Relaxed surfaces of NaMg6AlGe3O14FH (P-1)

Miller indices refer to the conventional cell with roughly a = 5.3 Å, b = 9.2 Å, c = 12.4 Å, alpha = 89.9°, beta = 81.9°, gamma = 90.0°. A slab's termination, or an adsorbate's site, needn't be the most stable one. Unless it was free, the lattice is the bulk crystal's, which may come from another functional.

A (100) slab (4 Al, 4 F, 12 Ge, 4 H, 24 Mg, 4 Na and 56 O atoms), relaxed in r2SCAN with the first 44 atoms held:
108
Lattice="9.1303 0 0 0.0466 12.4418 0 0 0 27.291" pbc="T T F"
O 2.295 2.682 11.486
O 0.778 5.094 11.794
O 3.848 5.097 11.787
F 6.845 5.229 11.772
Ge 3.816 3.38 12.016
Ge 0.742 3.366 12.067
Na 6.977 1.377 12.339
O 2.31 7.494 12.339
O 5.329 7.495 12.343
O 8.385 7.488 12.331
Al 0.759 11.622 12.627
Ge 3.768 11.642 12.67
H 6.936 10.777 12.769
O 6.85 9.829 12.895
O 0.796 9.904 12.884
O 3.81 9.915 12.888
O 2.279 12.37 13.142
Mg 0.741 6.4 13.401
Mg 3.811 6.43 13.387
Mg 6.896 6.42 13.394
O 8.554 12.354 13.527
O 5.11 12.392 13.571
O 4.045 2.976 13.72
O 0.6 3.014 13.764
Mg 2.258 8.948 13.897
Mg 5.344 8.938 13.904
Mg 8.413 8.968 13.89
O 6.875 2.998 14.149
O 2.305 5.539 14.396
O 5.344 5.453 14.403
O 8.359 5.464 14.407
H 2.219 4.592 14.522
Ge 5.386 3.726 14.621
Al 8.395 3.746 14.664
O 3.826 7.873 14.948
Na 2.131 1.55 14.952
O 0.769 7.88 14.961
O 6.845 7.874 14.952
Ge 8.413 12.002 15.224
Ge 5.339 11.988 15.275
F 2.309 10.139 15.519
O 5.307 10.271 15.504
O 8.377 10.274 15.497
O 6.813 0.245 15.805
H 6.857 8.679 6.631
O 2.28 11.182 7.087
O 6.855 8.34 7.523
O 0.797 8.732 7.643
O 3.838 8.764 7.633
Al 0.796 10.397 7.562
Ge 3.693 10.433 7.677
O 4.861 11.506 8.303
O 8.803 11.459 8.252
Mg 8.379 7.959 8.728
Mg 2.248 7.882 8.753
Mg 5.393 7.938 8.765
O 0.774 7.009 9.818
O 3.816 7.023 9.772
O 6.861 7.019 9.845
Ge 8.408 11.16 9.943
Na 1.214 1.373 10.042
Ge 5.312 11.201 10.038
F 2.324 9.361 10.127
O 8.361 9.433 10.197
O 5.324 9.463 10.193
O 6.862 11.923 10.338
Mg 5.339 5.987 10.828
Mg 8.387 6.026 10.844
Mg 2.3 6.061 10.89
O 0.501 11.901 10.895
O 4.031 11.937 10.928
O 8.739 2.592 11.064
O 5.105 2.725 11.14
Mg 3.826 8.544 11.323
Mg 6.863 8.52 11.322
Mg 0.759 8.577 11.343
Mg 8.395 6.792 15.948
Mg 2.291 6.848 15.969
Mg 5.328 6.825 15.968
O 4.003 0.201 16.151
O 0.369 0.334 16.227
O 5.123 3.431 16.363
O 8.654 3.467 16.396
Mg 0.767 9.343 16.447
Mg 6.854 9.307 16.401
Mg 3.815 9.381 16.463
O 2.292 3.445 16.953
O 0.793 5.936 17.094
O 3.83 5.905 17.098
Na 7.894 1.553 17.249
F 6.831 6.008 17.164
Ge 0.746 4.208 17.348
Ge 3.843 4.167 17.253
O 2.294 8.349 17.446
O 5.339 8.345 17.519
O 8.381 8.359 17.474
Mg 3.761 7.43 18.527
Mg 6.907 7.486 18.538
Mg 0.775 7.409 18.563
O 0.352 3.91 19.039
O 4.294 3.863 18.988
Ge 5.461 4.935 19.614
O 8.357 6.636 19.648
Al 8.358 4.971 19.729
O 5.317 6.604 19.658
O 2.3 7.028 19.768
O 6.874 4.186 20.204
H 2.298 6.69 20.66

A (1-11) slab (6 Al, 6 F, 18 Ge, 6 H, 36 Mg, 6 Na and 84 O atoms), relaxed in r2SCAN:
162
Lattice="10.5362 0 0 -1.7249 12.7032 0 0 0 28.6168" pbc="T T F"
O 8.845 1.067 7.443
Al -0.22 1.897 7.647
O 3.685 1.09 7.678
O -0.231 3.565 7.767
O 5.125 3.577 7.805
O 0.931 0.791 8.235
Ge 5.031 1.96 8.34
Mg 3.402 4.547 8.311
Mg 8.676 4.555 8.288
O 6.269 0.733 8.415
O 1.828 5.638 8.566
O 7.102 5.698 8.575
F 3.843 7.588 8.711
O 9.192 7.805 8.657
Ge 7.872 1.298 8.846
Mg 0.302 6.82 8.811
H -1.062 8.729 8.797
Ge 2.441 1.25 8.928
Mg 5.554 6.877 8.858
O 2.488 2.992 9.259
O 7.809 3.005 9.287
Mg 0.831 4.17 9.505
O 0.085 10.093 9.54
O 5.659 10.294 9.546
Mg 6.184 4.264 9.582
Na 3.648 11.239 9.831
O 4.445 5.248 9.91
O 9.681 5.319 9.877
Na 8.877 11.467 9.94
Mg 8.126 6.767 9.984
Mg 2.793 6.592 10.13
O 3.056 0.286 10.209
O 8.512 0.39 10.212
O 5.061 2.41 10.202
O 1.028 7.541 10.483
O 6.31 7.59 10.506
H 5.264 1.596 10.699
F -0.066 2.807 10.743
Ge 0.913 9.302 10.775
Ge 6.149 9.353 10.845
Mg 3.412 3.705 11.079
Mg 8.746 3.781 11.089
O 2.541 9.76 11.232
O 7.85 9.804 11.318
O 6.979 4.804 11.423
O 1.752 4.861 11.37
Mg 0.092 6.103 11.653
Mg 5.327 6.123 11.683
O 6.163 0.079 11.823
Ge 7.845 0.614 11.829
Al 2.554 0.548 11.865
O 3.609 7.133 11.903
O 8.836 7.144 11.899
O -0.804 12.598 11.922
O 2.606 2.254 12.23
O 7.867 2.303 12.239
Al 3.557 8.835 12.332
Ge 8.872 8.841 12.346
O 5.187 9.49 12.321
O -0.003 9.399 12.366
Mg 0.889 3.327 12.502
Mg 6.184 3.421 12.687
O 4.41 4.462 12.805
O 9.648 4.503 12.826
O 1.886 12.367 12.947
O 7.079 12.385 12.962
Mg 2.687 5.737 13.057
Mg 7.947 5.707 13.11
Ge 10.477 0.205 13.298
Ge 5.199 0.2 13.355
F 6.195 6.596 13.409
O 0.916 6.663 13.408
H 0.961 7.613 13.55
O -0.034 1.897 13.73
O 5.243 1.924 13.716
Mg 3.474 2.939 13.933
Mg 8.77 2.967 14.037
O 2.88 8.979 13.984
O 8.267 9.048 13.996
O 1.741 4.109 14.272
O 7.051 4.149 14.345
Na 6.056 10.379 14.325
Na 1.011 10.583 14.291
Mg 0.022 5.292 14.58
O -1.2 11.913 14.621
O 4.187 11.983 14.633
Mg 5.317 5.32 14.684
O 3.549 6.335 14.901
O 8.826 6.361 14.887
H 7.831 0.646 15.067
O 7.875 1.596 15.209
F 2.597 1.663 15.208
Ge 3.593 8.059 15.262
Ge 8.851 8.053 15.319
Mg 0.845 2.552 15.507
Mg 6.105 2.521 15.56
O -0.012 8.577 15.655
O 5.181 8.595 15.67
O 4.382 3.797 15.812
O 9.68 3.756 15.791
Mg 2.608 4.838 15.93
Mg 7.902 4.932 16.115
O 1.88 11.472 16.296
O 7.07 11.563 16.251
Al 3.51 12.127 16.285
Ge 8.731 12.121 16.271
O 0.924 5.956 16.378
O 6.185 6.004 16.387
O -0.044 1.115 16.718
O 5.183 1.125 16.713
O 7.871 8.364 16.695
Ge 0.947 7.645 16.788
Al 6.238 7.711 16.752
O 2.629 8.179 16.794
Mg 3.465 2.135 16.934
Mg 8.7 2.156 16.964
O 7.039 3.397 17.247
O 1.813 3.454 17.194
O -0.783 11.158 17.299
O 4.525 11.202 17.385
Mg 0.045 4.478 17.528
Mg 5.38 4.553 17.538
Ge 0.918 11.609 17.772
Ge 6.153 11.66 17.841
F 8.858 5.452 17.874
H 3.528 6.663 17.918
O 2.481 0.669 18.111
O 7.764 0.718 18.134
O 3.731 5.849 18.414
O 0.28 7.869 18.405
O 5.736 7.973 18.407
Mg 5.999 1.667 18.487
Mg 0.666 1.492 18.633
O 9.647 2.94 18.739
O 4.347 3.01 18.707
Na 8.726 9.495 18.677
Na 3.419 9.723 18.786
Mg 2.608 3.994 19.035
Mg 7.961 4.088 19.111
O 1.408 10.668 19.071
O 6.981 10.869 19.077
O 0.983 5.254 19.33
O 6.304 5.266 19.358
Ge 6.351 7.009 19.689
Mg 3.238 1.382 19.758
Mg 8.49 1.439 19.805
Ge 0.92 6.961 19.771
H 8.129 12.233 19.82
F 4.949 0.67 19.906
O 10.136 0.454 19.96
O 1.69 2.56 20.041
O 6.963 2.621 20.051
O 2.523 7.526 20.202
Mg 0.116 3.703 20.329
Mg 5.389 3.711 20.306
Ge 3.761 6.298 20.277
O 7.861 7.468 20.382
O 3.666 4.682 20.812
O 9.023 4.694 20.85
O 5.107 7.169 20.939
Al 9.012 6.362 20.97
O -0.053 7.192 21.174

A (1-30) slab (8 Al, 8 F, 24 Ge, 8 H, 48 Mg, 8 Na and 112 O atoms), relaxed in r2SCAN with the first 80 atoms held:
216
Lattice="12.4418 0 0 -2.229 18.1069 0 0 0 25.9667" pbc="T T F"
Mg 4.949 1.344 10.848
Mg 4.605 4.398 10.861
Mg 4.215 7.407 10.881
Mg 3.848 10.436 10.886
Mg 3.442 13.444 10.911
Mg 3.081 16.486 10.852
O 1.527 0.696 11.235
O 1.099 4.226 11.245
O 0.461 9.805 11.223
O 0.056 13.195 11.204
O 6.402 0.027 11.681
O 6.018 3.043 11.678
O 5.658 6.053 11.658
O 5.274 9.07 11.655
O 4.922 12.085 11.675
O 4.525 15.119 11.661
O 10.577 4.871 12.091
O 10.149 8.4 12.101
O 9.391 14.008 12.132
O 8.986 17.398 12.113
Mg 6.005 13.759 12.425
Mg 7.461 1.689 12.455
O 10.914 2.101 12.501
Mg 7.071 4.699 12.475
Mg 6.727 7.752 12.488
Mg 6.366 10.717 12.484
O 9.81 11.188 12.503
Mg 5.599 16.767 12.45
O 3.976 1.251 12.694
O 3.614 4.264 12.671
O 3.319 7.291 12.688
O 2.868 10.307 12.698
O 2.501 13.333 12.721
F 2.26 16.372 12.703
Ge 2.249 1.038 12.762
Ge 1.897 4.079 12.808
H 2.371 7.224 12.822
Al 0.782 13.09 12.813
Ge 1.14 10.086 12.86
Na -1.592 15.808 12.863
Na -0.671 6.89 13.104
Ge 9.039 12.612 13.106
H 7.808 15.475 13.144
Ge 10.511 0.513 13.158
Ge 10.159 3.553 13.205
O 7.678 9.365 13.246
Al 9.396 9.608 13.153
O 8.793 0.327 13.295
O 8.432 3.34 13.273
F 7.919 6.326 13.263
O 7.311 12.391 13.269
O 6.86 15.407 13.279
O 1.494 2.49 13.466
Mg 4.947 2.902 13.512
Mg 4.58 5.931 13.516
Mg 4.174 8.939 13.541
O 0.369 11.51 13.464
Mg 3.812 11.981 13.482
Mg 3.451 14.946 13.479
Mg 3.108 17.999 13.492
O 0.788 8.69 13.834
O 1.193 5.3 13.854
O 0.029 14.298 13.866
O -0.398 17.827 13.876
O 6.39 1.548 14.288
O 6.005 4.564 14.286
O 5.654 7.579 14.306
O 5.256 10.613 14.291
O 4.905 13.629 14.312
O 4.521 16.645 14.309
O 11.309 0.366 14.722
O 10.881 3.895 14.731
O 9.717 12.893 14.744
O 10.123 9.503 14.763
Mg 7.802 0.193 15.106
Mg 7.459 3.247 15.118
Mg 7.098 6.212 15.115
Mg 6.736 9.254 15.056
Mg 6.33 12.262 15.081
Mg 5.964 15.291 15.086
H 1.974 16.35 6.353
Ge 0.822 13.347 7.14
O 2.47 16.404 7.167
O 3.943 1.255 7.35
O 1.314 2.47 7.313
F 3.49 7.314 7.289
O 2.943 10.349 7.334
O 2.555 13.368 7.329
O 3.615 4.279 7.364
O 0.264 11.653 7.387
Al 1.974 4.054 7.583
Ge 2.302 1.134 7.707
Ge 1.415 10.55 8.075
Mg 3.827 11.983 8.134
Mg 4.837 2.942 8.236
Na 10.264 14.967 8.243
Mg 4.389 5.91 8.261
Mg 4.03 8.878 8.265
Mg 3.27 15.001 8.287
Mg 2.888 17.943 8.311
O -0.053 14.225 8.437
O 0.982 5.038 8.541
O -0.636 17.943 8.513
O 0.58 9.112 8.585
O 6.084 1.526 9.064
O 5.758 4.551 9.103
O 5.376 7.563 9.133
O 5 10.608 9.115
O 4.576 13.547 9.125
O 4.252 16.59 9.15
O 9.495 13.143 9.331
O 9.691 9.399 9.405
O 10.755 0.574 9.538
O 10.401 3.687 9.479
O 2.127 11.507 9.62
Mg 7.472 0.153 9.89
Mg 7.134 3.188 9.899
Mg 6.741 6.203 9.93
O 10.159 6.588 9.884
Mg 6.39 9.182 9.913
Mg 6.012 12.247 9.927
Mg 5.619 15.243 9.946
O 8.973 15.766 9.853
F 3.74 2.767 9.95
O 3.267 5.752 10.038
O 2.917 8.775 10.034
O 2.173 14.77 10.044
O 1.768 17.836 10.028
Ge 1.533 5.517 10.111
H 1.373 11.846 10.146
Ge 0.433 14.533 10.144
Ge 1.174 8.606 10.169
Na 10.488 11.33 10.199
Al 0.039 17.61 10.161
H 9.295 1.837 10.322
Na 11.982 2.286 10.289
Ge 9.831 4.955 10.441
Ge 8.298 17.263 10.418
Ge 9.475 8.107 10.492
Al 8.687 14.131 10.479
O 8.364 1.794 10.602
O 8.058 4.838 10.64
O 7.701 7.833 10.641
O 6.942 13.86 10.586
O -0.403 15.977 10.613
O 6.558 16.907 10.62
O 0.744 6.99 10.69
F 7.202 10.85 10.654
O 3.62 5.791 15.346
F 2.977 11.848 15.313
O 2.478 14.865 15.325
O 9.435 15.708 15.277
O 2.121 17.86 15.327
O 4.044 2.798 15.364
O 10.582 6.721 15.354
O 3.237 8.838 15.381
Ge 1.88 5.435 15.549
Al 1.492 8.567 15.487
Ge 0.704 14.592 15.474
Ge 0.348 17.743 15.525
H 3.113 2.755 15.645
Na 0.426 2.305 15.677
Al 10.14 5.089 15.805
Ge 9.746 8.166 15.823
H 8.805 10.852 15.821
Na -0.309 11.368 15.768
Ge 9.004 14.092 15.798
O 8.411 4.862 15.939
O 8.005 7.928 15.923
O 7.262 13.923 15.932
O 6.912 16.946 15.929
Ge 8.646 17.181 15.856
F 8.668 1.825 16.016
Mg 4.56 7.455 16.02
Mg 4.167 10.451 16.04
Mg 3.438 16.495 16.037
Mg 5.274 1.403 16.068
Mg 4.936 4.438 16.077
O 1.206 6.933 16.114
Mg 3.789 13.516 16.054
O 0.019 16.11 16.082
O 8.052 11.191 16.347
O 1.652 4.017 16.428
O 2.006 0.904 16.488
O 0.684 9.555 16.636
O 0.488 13.3 16.562
O 5.927 6.108 16.817
O 5.603 9.151 16.841
O 4.803 15.135 16.834
O 6.65 0.041 16.863
O 6.323 3.065 16.903
O 5.179 12.09 16.851
O 9.598 13.586 17.381
O 9.197 17.66 17.425
O 10.814 4.755 17.454
O 10.232 8.473 17.53
Mg 7.57 1.649 17.731
Mg 7.29 4.755 17.656
Na -0.085 7.731 17.724
Mg 6.909 7.697 17.679
Mg 6.149 13.821 17.702
Mg 5.789 16.788 17.705
Mg 6.351 10.715 17.833
Ge 8.763 12.148 17.892
Ge 10.106 3.458 18.26
Al 10.433 0.537 18.383
O 8.792 0.313 18.602
O 8.465 3.336 18.617
O 7.624 9.33 18.638
O 9.914 11.045 18.58
O 7.236 12.349 18.633
O 11.093 2.121 18.654
F 6.689 15.384 18.677
O 7.709 6.294 18.8
Ge 9.356 9.351 18.827
H 8.204 6.348 19.614

A (-131) slab (10 Al, 10 F, 30 Ge, 10 H, 60 Mg, 10 Na and 140 O atoms), relaxed in r2SCAN with the first 96 atoms held:
270
Lattice="14.1689 0 0 6.3391 16.4779 0 0 0 27.1648" pbc="T T F"
Mg 16.006 15.18 11.52
O 1.606 1.321 11.597
Mg 8.338 1.431 11.552
Mg 7.034 4.189 11.555
O 14.257 4.536 11.605
Mg 5.718 6.924 11.578
O 11.886 9.627 11.574
Mg 4.43 9.714 11.584
Al 6.445 12.35 11.645
Mg 17.32 12.413 11.58
O 10.428 12.714 11.552
Ge 19.318 15.083 11.596
Ge 10.375 4.071 11.651
Ge 9.089 6.849 11.692
H 10.931 0.944 11.813
O 10.096 0.601 12.139
O 8.862 3.381 12.14
O 7.564 6.124 12.116
F 6.136 8.796 12.136
O 4.942 11.601 12.092
O 17.812 14.358 12.113
F 5.406 0.055 12.49
O 3.977 2.727 12.511
O 2.679 5.47 12.487
O 15.614 8.249 12.487
O 14.238 10.97 12.513
O 12.938 13.728 12.535
H 14.779 7.907 12.814
Ge 2.453 2.002 12.935
Mg 5.823 1.927 13.048
O 11.453 4.314 13.021
Ge 15.336 4.78 12.976
O 9.935 7.529 13.03
Ge 12.732 10.246 13.03
Mg 14.729 12.916 13.046
Al 11.435 12.979 12.982
Mg 13.45 15.615 13.042
Mg 4.507 4.661 13.072
Mg 3.204 7.42 13.075
Mg 16.043 10.149 13.107
O 7.453 12.615 13.074
O 20.163 15.701 13.053
O 12.723 1.828 13.424
O 8.808 10.103 13.422
Na 8.372 14.832 13.446
O 7.719 1.148 13.594
O 6.423 3.889 13.571
O 5.107 6.63 13.571
O 3.825 9.381 13.587
O 16.657 12.134 13.578
O 15.375 14.885 13.593
O 1.419 3.209 13.741
Na 12.109 6.684 13.719
O 11.674 11.412 13.743
Mg 9.635 0.376 14.093
O 2.689 0.723 14.143
Mg 8.319 3.11 14.117
O 14.487 5.814 14.112
Mg 7.032 5.9 14.123
Mg 5.752 8.599 14.118
O 13.029 8.901 14.091
Ge 7.75 11.269 14.134
Mg 4.438 11.366 14.058
O 10.546 13.986 14.135
Mg 17.278 14.095 14.09
Ge 12.976 0.258 14.189
Ge 11.69 3.035 14.23
Al 9.046 8.536 14.183
H 5.703 13.608 14.351
O 7.543 7.787 14.63
O 10.165 2.31 14.654
F 8.737 4.982 14.674
O 6.244 10.545 14.652
O 19.036 13.266 14.678
O 17.802 16.046 14.678
O 5.281 1.656 15.025
O 4.046 4.436 15.025
F 14.346 12.719 15.029
O 12.917 15.391 15.049
O 16.839 7.157 15.051
O 15.54 9.915 15.073
H 3.211 4.093 15.352
Ge 3.768 0.966 15.514
Al 14.036 9.165 15.52
Ge 11.393 14.666 15.473
O 14.054 0.501 15.56
Mg 7.108 0.848 15.61
Mg 5.805 3.606 15.613
O 12.536 3.716 15.568
Mg 4.476 6.335 15.645
Ge 15.333 6.432 15.569
O 10.054 8.801 15.613
Mg 17.33 9.102 15.585
Mg 16.051 11.801 15.581
O 8.596 11.888 15.591
Mg 14.763 14.591 15.586
H 10.264 15.751 6.424
O 10.902 16.108 7.038
O 11.978 13.161 7.235
O 2.904 2.229 7.313
O 15.815 5.004 7.347
F 14.697 7.789 7.256
O 13.226 10.373 7.371
Ge 11.729 9.462 7.508
Al 14.402 4.338 7.933
O 5.955 11.839 7.892
Mg 13.723 12.331 7.866
Mg 4.663 1.314 8.023
Ge 1.496 1.642 8.023
O 14.265 2.618 8.008
Mg 3.382 4.174 7.953
O 8.704 6.855 7.954
Mg 16.222 6.861 7.994
Mg 14.928 9.538 8.029
Mg 12.295 15.097 7.969
O 18.909 15.188 7.96
O 10.488 10.653 8.068
O 9.947 3.928 8.194
Ge 10.978 12.299 8.319
O 11.384 1.297 8.384
O 7.513 9.452 8.394
O 5.153 3.3 8.527
Na 10.662 5.989 8.529
Na 6.405 13.902 8.502
O 6.517 0.549 8.615
O 3.904 6.066 8.567
O 16.768 8.794 8.605
O 15.435 11.528 8.569
O 14.118 14.233 8.581
O 11.795 8.326 8.94
O 1.421 0.255 8.978
Ge 10.343 2.512 9.017
O 13.311 5.129 8.994
Ge 7.845 7.849 9.011
Ge 6.452 10.7 9.046
O 9.624 13.188 8.972
Al 18.014 16.184 9.038
Mg 7.046 2.483 9.087
H 8.35 4.571 9.096
Mg 5.778 5.253 9.077
Mg 4.462 7.991 9.128
Mg 17.379 10.727 9.068
Mg 15.987 13.535 9.106
Mg 14.702 16.234 9.125
O 7.498 4.381 9.541
O 6.271 7.167 9.542
O 16.489 15.401 9.521
O 8.844 1.682 9.557
O 4.949 9.873 9.592
O 12.392 12.083 9.634
F 17.662 12.613 9.61
O 3.973 1.068 9.95
F 2.75 3.849 9.873
O 15.565 6.54 9.968
O 14.265 9.326 9.981
O 11.635 14.823 9.959
H 12.055 11.497 10.331
Al 2.482 0.313 10.427
Ge 14.036 5.84 10.416
Ge 12.729 8.612 10.395
Mg 5.781 0.256 10.527
Mg 4.506 2.951 10.509
Mg 3.236 5.735 10.529
O 8.808 8.135 10.532
O 7.274 11.342 10.479
Ge 10.143 14.032 10.457
O 11.223 2.983 10.586
Mg 16.107 8.47 10.562
Mg 14.901 11.185 10.57
Mg 13.418 14.016 10.571
O 18.955 16.442 10.579
O 10.169 5.661 10.934
O 6.213 13.926 10.904
Na 13.404 2.098 11.041
O 15.32 13.15 11.046
O 6.411 2.218 11.079
O 5.104 4.941 11.063
O 3.817 7.675 11.077
O 16.694 10.441 11.07
O 9.008 15.18 11.069
O 14.058 15.934 11.077
O 12.986 7.035 11.173
Na 9.268 10.4 11.151
Na 11.214 11.115 16.014
O 7.496 14.48 15.992
O 9.039 0.096 16.102
O 7.731 2.819 16.085
Na 14.908 2.939 16.123
O 6.424 5.581 16.088
O 11.474 6.335 16.096
O 5.162 8.365 16.119
O 17.957 11.074 16.095
O 16.664 13.84 16.088
O 10.312 15.854 16.231
O 14.268 7.589 16.261
O 2.92 2.054 16.579
Mg 8.362 4.781 16.637
O 15.696 5.073 16.586
Mg 7.063 7.499 16.593
Mg 5.58 10.33 16.595
Mg 18.544 13.045 16.603
O 11.674 13.38 16.632
Mg 17.245 15.78 16.636
Mg 9.636 2.086 16.656
Al 11.66 4.724 16.738
Ge 10.339 7.483 16.708
O 13.208 10.173 16.686
Ge 6.445 15.675 16.749
H 8.426 10.018 16.834
Ge 7.752 12.903 16.77
O 10.169 3.969 17.215
O 8.847 6.692 17.206
O 6.217 12.189 17.183
O 19.085 14.975 17.197
F 11.393 1.188 17.292
O 8.089 9.432 17.531
O 6.644 0.656 17.624
O 5.298 3.355 17.608
O 3.992 6.114 17.644
F 16.988 8.902 17.555
O 15.533 11.642 17.573
O 14.211 14.348 17.623
Mg 5.78 5.281 18.04
Mg 16.019 13.524 18.037
H 5.793 0.466 18.069
Ge 3.799 2.525 18.148
Mg 7.096 2.554 18.078
Al 2.467 5.331 18.127
Mg 4.495 7.98 18.059
Ge 14.03 10.815 18.119
Mg 17.271 10.788 18.097
Mg 14.703 16.262 18.088
O 12.722 4.782 18.187
O 10.857 8.327 18.193
O 8.687 13.189 18.225
Ge 12.636 13.666 18.153
O 7.171 16.386 18.17
O 8.99 1.737 18.637
O 7.626 4.488 18.55
O 6.364 7.282 18.584
O 5.046 9.987 18.596
O 17.883 12.721 18.56
O 16.578 15.449 18.598
Na 9.819 15.526 18.636
Na 14.077 7.613 18.663
O 2.758 3.74 18.781
Ge 9.504 9.216 18.845
O 12.968 12.063 18.771
O 4.196 1.109 18.971
Ge 12.647 3.396 19.142
Mg 9.479 3.723 19.142
O 9.994 10.862 19.096
Mg 5.553 11.977 19.136
Al 13.909 0.699 19.232
Mg 10.761 0.864 19.211
O 14.047 2.419 19.157
O 15.741 6.327 19.205
Mg 8.186 6.418 19.196
O 11.777 14.66 19.211
Mg 18.429 14.654 19.171
Mg 6.759 9.184 19.299
O 14.527 9.676 19.273
Ge 8.753 12.054 19.657
O 12.496 0.033 19.818
O 7.255 11.142 19.794
O 11.239 2.808 19.852
O 8.504 8.354 19.93
F 5.784 13.727 19.909
O 9.579 5.408 20.127
H 10.217 5.764 20.741
